Relaxed structures: Cmce Bi2TeO6(010) on P-3m1 Mg3Sb2(0001)

3 cells of Bi2TeO6(010) on 5 of Mg3Sb2(0001), with [10-1] along [1-100]; the film is strained by +4.0% and +0.1% in the plane and −1.9% along its normal. The learned potential PET-MAD placed the film on the substrate, for up to three pairs of terminations. DFT then relaxed up to 6 Å on each side of the interface, with the rest of the substrate held and the rest of the film rigid, and the same atoms of each slab alone.

The interface (36 Bi, 60 Mg, 108 O, 40 Sb and 18 Te atoms), relaxed in r2SCAN+rVV10:
262
Lattice="0 7.8965 0 -11.3976 -3.9483 0 0 0 67.2" pbc="T T F"
Mg -9.12 -2.626 7.19
Mg -6.841 1.322 7.19
Mg -2.282 1.322 7.19
Mg -4.561 5.27 7.19
Mg -0.002 5.27 7.19
Sb -6.84 -1.31 7.902
Sb -9.12 2.638 7.902
Sb -4.561 2.638 7.902
Sb -0.002 2.638 7.902
Sb -2.281 6.586 7.902
Mg -11.39 -3.945 9.639
Mg -9.11 0.003 9.639
Mg -4.551 0.003 9.639
Mg -6.831 3.952 9.639
Mg -2.272 3.952 9.639
Sb -9.117 -2.633 11.227
Sb -6.838 1.315 11.227
Sb -2.279 1.315 11.227
Sb -4.558 5.263 11.227
Sb 0.001 5.263 11.227
Mg -6.839 -1.316 12.233
Mg -9.118 2.632 12.233
Mg -4.559 2.632 12.233
Mg 0 2.632 12.233
Mg -2.28 6.58 12.233
Mg -9.118 -2.632 14.15
Mg -6.839 1.316 14.15
Mg -2.28 1.316 14.15
Mg -4.559 5.264 14.15
Mg 0 5.264 14.15
Sb -6.839 -1.316 15.156
Sb -9.118 2.632 15.156
Sb -4.559 2.632 15.156
Sb 0 2.632 15.156
Sb -2.28 6.58 15.156
Mg -9.118 0 16.793
Mg -4.559 0 16.793
Mg 0 0 16.793
Mg -6.839 3.948 16.793
Mg -2.28 3.948 16.793
Sb -9.118 -2.632 18.431
Sb -6.839 1.316 18.431
Sb -2.28 1.316 18.431
Sb -4.559 5.264 18.431
Sb 0 5.264 18.431
Mg -6.839 -1.316 19.436
Mg -9.118 2.632 19.436
Mg -4.559 2.632 19.436
Mg 0 2.632 19.436
Mg -2.28 6.58 19.436
Mg -9.118 -2.632 21.354
Mg -6.839 1.316 21.354
Mg -2.28 1.316 21.354
Mg -4.559 5.264 21.354
Mg 0 5.264 21.354
Sb -6.839 -1.316 22.359
Sb -9.118 2.632 22.359
Sb -4.559 2.632 22.359
Sb 0 2.632 22.359
Sb -2.28 6.58 22.359
Mg -9.118 0 23.997
Mg -4.559 0 23.997
Mg 0 0 23.997
Mg -6.839 3.948 23.997
Mg -2.28 3.948 23.997
Sb -9.118 -2.632 25.634
Sb -6.839 1.316 25.634
Sb -2.28 1.316 25.634
Sb -4.559 5.264 25.634
Sb 0 5.264 25.634
Mg -6.839 -1.316 26.639
Mg -9.118 2.632 26.639
Mg -4.559 2.632 26.639
Mg 0 2.632 26.639
Mg -2.28 6.58 26.639
Mg -9.118 -2.632 28.557
Mg -6.839 1.316 28.557
Mg -2.28 1.316 28.557
Mg -4.559 5.264 28.557
Mg 0 5.264 28.557
Sb -6.818 -1.36 29.51
Sb -0.011 2.599 29.455
Sb -2.32 6.605 29.517
Sb -9.097 2.642 29.639
Sb -4.537 2.642 29.591
Mg -4.649 -0.028 31.028
Mg -1.815 4.203 31.172
Mg -10.646 -3.281 31.461
Mg -8.188 -0.079 31.59
Mg -6.104 3.957 31.788
Sb -10.632 1.479 31.906
Sb -3.676 5.593 32.911
Sb -8.405 -2.809 33.094
Sb -6.195 1.381 33.103
Sb -0.751 2.42 33.311
Mg -3.549 2.158 33.834
Mg -1.852 -0.425 33.989
Mg -6.391 -1.146 34.239
Mg -10.043 2.979 34.325
Mg -9.556 -0.364 34.402
O -2.839 0.778 35.227
O -4.49 3.11 35.246
O -0.385 7.2 35.28
O -9.752 1.363 35.441
O -7.912 -0.668 35.56
O -5.729 5.728 35.744
Bi -3.786 4.989 35.836
Bi -0.984 1.52 36.265
Bi -8.011 1.166 36.681
Bi -4.346 1.667 36.815
Bi -7.37 -2.289 37.076
O -2.566 2.716 37.136
Bi -0.291 5.942 37.055
O -1.667 -0.283 37.703
O -10.063 3.213 37.717
O -5.53 3.56 37.745
O -6.398 -0.487 37.786
O -9.21 -0.262 37.768
O -4.018 -0.781 39.028
O -0.068 3.181 39.014
O -7.803 3.133 39.055
O -9.29 -2.495 39.297
O -1.656 5.6 39.275
O -5.569 1.461 39.365
Te -9.676 -0.51 39.607
Te -5.862 -0.477 39.616
Te -2.104 -0.474 39.603
Te -5.89 3.433 39.603
Te -2.067 3.432 39.595
Te -9.677 3.462 39.606
O -6.285 5.439 39.564
O -2.419 1.392 39.839
O -9.973 1.482 39.834
O -0.153 7.766 40.039
O -7.773 -0.242 40.135
O -4.093 3.75 40.136
O -10.055 -0.716 41.431
O -2.457 -0.716 41.431
O -5.518 -0.368 41.433
O -6.256 3.232 41.431
O -9.317 3.58 41.433
O -1.718 3.58 41.433
Bi -7.82 -2.579 42.403
Bi -4.021 1.369 42.403
Bi -7.738 1.49 42.408
Bi -0.14 1.49 42.408
Bi -0.222 5.318 42.403
Bi -3.939 5.438 42.408
O -9.679 -2.516 43.671
O -7.777 -0.543 43.653
O -3.98 -0.541 43.66
O -9.682 1.435 43.666
O -5.88 1.433 43.671
O -2.083 1.435 43.666
O -7.779 3.408 43.66
O -3.977 3.406 43.653
O -0.181 3.408 43.66
O -5.883 5.383 43.666
O -2.08 5.381 43.671
O -0.178 7.354 43.653
Bi -5.92 -0.605 44.921
Bi -9.641 -0.479 44.919
Bi -2.043 -0.479 44.919
Bi -9.719 3.343 44.921
Bi -2.121 3.343 44.921
Bi -5.842 3.469 44.919
O -7.411 -2.342 45.896
O -8.152 1.262 45.895
O -0.553 1.262 45.895
O -11.21 1.606 45.896
O -3.612 1.606 45.896
O -4.353 5.21 45.895
O -9.686 -2.534 47.177
O -5.887 1.414 47.177
O -2.087 5.362 47.177
O -3.978 -0.542 47.408
O -7.777 3.407 47.408
O -0.179 3.407 47.408
Te -7.785 -2.514 47.708
Te -7.786 1.432 47.707
Te -3.986 1.434 47.708
Te -0.187 1.432 47.707
Te -3.986 5.38 47.707
Te -0.187 5.383 47.708
O -7.796 -0.543 48.008
O -3.996 3.405 48.008
O -0.197 7.353 48.008
O -9.686 1.441 48.24
O -2.087 1.441 48.24
O -5.886 5.39 48.24
O -8.156 -2.69 49.518
O -11.216 -2.342 49.519
O -4.356 1.258 49.518
O -7.417 1.606 49.519
O -0.557 5.207 49.518
O -3.618 5.554 49.519
Bi -9.72 -0.605 50.49
Bi -2.121 -0.605 50.49
Bi -5.839 -0.484 50.494
Bi -5.92 3.343 50.49
Bi -9.638 3.464 50.494
Bi -2.039 3.464 50.494
O -9.678 -2.515 51.746
O -9.676 1.432 51.74
O -5.879 1.433 51.746
O -2.078 1.431 51.74
O -5.877 5.38 51.74
O -2.08 5.382 51.746
O -7.782 -0.539 51.752
O -3.98 -0.542 51.757
O -7.779 3.407 51.757
O -3.983 3.409 51.752
O -0.181 3.407 51.757
O -0.184 7.358 51.752
Bi -7.741 -2.453 53.006
Bi -7.82 1.369 53.008
Bi -0.221 1.369 53.008
Bi -3.942 1.495 53.006
Bi -4.021 5.317 53.008
Bi -0.143 5.443 53.006
O -6.252 -0.712 53.982
O -9.311 -0.368 53.983
O -1.712 -0.368 53.983
O -10.051 3.236 53.982
O -2.453 3.236 53.982
O -5.511 3.581 53.983
O -3.97 -0.79 55.287
O -7.77 3.158 55.287
O -0.171 3.158 55.287
O -9.419 -2.534 55.448
O -5.62 1.414 55.448
O -1.821 5.362 55.448
Te -9.658 -0.565 55.814
Te -2.06 -0.565 55.814
Te -5.873 -0.548 55.807
Te -9.672 3.401 55.807
Te -5.859 3.383 55.814
Te -2.074 3.401 55.807
O -9.924 1.408 56.171
O -2.325 1.409 56.171
O -6.124 5.357 56.171
O -7.756 -0.312 56.377
O -3.957 3.637 56.377
O -0.157 7.585 56.377
O -10.032 -0.921 57.637
O -5.407 -0.301 57.629
O -6.233 3.027 57.637
O -9.206 3.647 57.629
O -1.608 3.647 57.629
O -2.434 6.975 57.637
Bi -8.116 -2.717 58.83
Bi -4.317 1.231 58.83
Bi -0.518 5.179 58.83
Bi -7.69 1.848 58.857
Bi -0.092 1.848 58.857
Bi -3.891 5.796 58.857
O -9.845 -2.715 59.909
O -6.046 1.234 59.909
O -2.247 5.182 59.909
O -3.807 -0.39 59.974
O -7.606 3.558 59.974
O -0.008 3.558 59.974

The strained slab of Cmce Bi2TeO6(010) alone (36 Bi, 108 O and 18 Te atoms), relaxed in r2SCAN+rVV10:
162
Lattice="0 7.8965 0 -11.3976 -3.9483 0 0 0 38.4" pbc="T T F"
O -7.941 -0.716 6.965
O -9.543 1.572 7.016
O -1.907 1.609 7.028
O -4.152 3.219 6.966
O -5.738 5.514 7.019
O -0.351 7.186 6.969
Bi -7.877 1.006 8.049
Bi -4.073 4.941 8.049
Bi -7.447 -2.337 8.11
Bi -0.254 1.006 8.062
Bi -11.255 1.61 8.104
Bi -3.631 1.6 8.1
O -6.347 -0.789 9.296
O -9.335 -0.174 9.293
O -1.728 -0.17 9.294
O -10.144 3.149 9.298
O -2.554 3.155 9.301
O -5.536 3.774 9.294
O -4.003 -0.783 10.557
O -7.804 3.164 10.56
O -0.206 3.162 10.558
O -9.446 -2.505 10.767
O -5.643 1.446 10.771
O -1.844 5.393 10.769
Te -5.886 -0.552 11.11
Te -9.7 -0.533 11.104
Te -2.1 -0.532 11.104
Te -9.686 3.394 11.111
Te -5.9 3.417 11.104
Te -2.089 3.395 11.111
O -9.928 1.435 11.468
O -2.329 1.435 11.468
O -6.13 5.386 11.467
O -7.79 -0.321 11.623
O -3.991 3.628 11.626
O -0.191 7.575 11.624
O -10.05 -0.729 12.925
O -2.451 -0.729 12.925
O -5.512 -0.382 12.927
O -6.25 3.219 12.925
O -9.311 3.567 12.927
O -1.713 3.567 12.927
Bi -7.814 -2.592 13.897
Bi -4.015 1.356 13.897
Bi -7.733 1.477 13.902
Bi -0.134 1.476 13.902
Bi -0.216 5.304 13.897
Bi -3.934 5.425 13.902
O -7.771 -0.556 15.147
O -3.972 3.392 15.147
O -0.173 7.341 15.147
O -9.673 -2.529 15.165
O -3.974 -0.554 15.154
O -9.676 1.422 15.16
O -5.874 1.419 15.165
O -2.078 1.422 15.16
O -7.773 3.394 15.154
O -0.175 3.394 15.154
O -5.877 5.37 15.16
O -2.075 5.368 15.165
Bi -5.915 -0.618 16.415
Bi -9.636 -0.492 16.413
Bi -2.037 -0.492 16.413
Bi -9.714 3.33 16.415
Bi -2.115 3.33 16.415
Bi -5.836 3.456 16.413
O -7.406 -2.355 17.39
O -8.146 1.249 17.389
O -0.548 1.249 17.389
O -11.205 1.593 17.39
O -3.606 1.593 17.39
O -4.347 5.197 17.389
O -9.681 -2.547 18.671
O -5.881 1.401 18.671
O -2.082 5.349 18.671
O -3.973 -0.555 18.901
O -7.772 3.393 18.901
O -0.173 3.393 18.901
Te -7.78 -2.527 19.201
Te -7.78 1.418 19.201
Te -3.98 1.421 19.201
Te -0.182 1.418 19.201
Te -3.981 5.367 19.201
Te -0.181 5.369 19.201
O -7.79 -0.556 19.502
O -3.991 3.392 19.502
O -0.192 7.34 19.502
O -9.68 1.428 19.733
O -2.082 1.428 19.733
O -5.881 5.376 19.733
O -8.15 -2.703 21.012
O -11.211 -2.356 21.013
O -4.351 1.245 21.012
O -7.412 1.593 21.013
O -0.552 5.193 21.012
O -3.612 5.541 21.013
Bi -9.714 -0.618 21.983
Bi -2.116 -0.618 21.983
Bi -5.833 -0.498 21.988
Bi -5.915 3.33 21.983
Bi -9.632 3.451 21.988
Bi -2.034 3.451 21.988
O -9.673 -2.528 23.241
O -7.777 -0.552 23.246
O -9.671 1.418 23.234
O -5.874 1.42 23.241
O -2.072 1.418 23.234
O -3.978 3.396 23.246
O -5.871 5.367 23.234
O -2.075 5.369 23.241
O -0.178 7.345 23.246
O -3.975 -0.555 23.251
O -7.774 3.393 23.251
O -0.175 3.393 23.251
Bi -7.736 -2.466 24.5
Bi -7.814 1.356 24.502
Bi -0.216 1.356 24.502
Bi -3.937 1.482 24.5
Bi -4.015 5.304 24.502
Bi -0.138 5.43 24.5
O -6.247 -0.726 25.476
O -9.305 -0.381 25.477
O -1.707 -0.381 25.477
O -10.046 3.223 25.476
O -2.448 3.223 25.476
O -5.506 3.567 25.477
O -3.965 -0.803 26.781
O -7.764 3.145 26.781
O -0.166 3.145 26.781
O -9.414 -2.548 26.942
O -5.615 1.401 26.942
O -1.816 5.349 26.942
Te -9.653 -0.578 27.308
Te -5.868 -0.561 27.301
Te -2.054 -0.578 27.308
Te -9.667 3.388 27.301
Te -5.853 3.37 27.308
Te -2.068 3.387 27.301
O -9.918 1.395 27.665
O -2.32 1.395 27.665
O -6.119 5.343 27.665
O -7.75 -0.325 27.871
O -3.951 3.623 27.871
O -0.152 7.572 27.871
O -10.027 -0.935 29.131
O -5.402 -0.314 29.123
O -6.228 3.014 29.131
O -9.201 3.634 29.123
O -1.602 3.634 29.123
O -2.428 6.962 29.131
Bi -8.111 -2.73 30.324
Bi -4.311 1.218 30.324
Bi -0.512 5.166 30.324
Bi -7.685 1.834 30.351
Bi -0.086 1.834 30.351
Bi -3.886 5.782 30.351
O -9.84 -2.728 31.403
O -6.041 1.22 31.403
O -2.241 5.169 31.403
O -3.801 -0.403 31.468
O -7.601 3.545 31.468
O -0.002 3.545 31.468
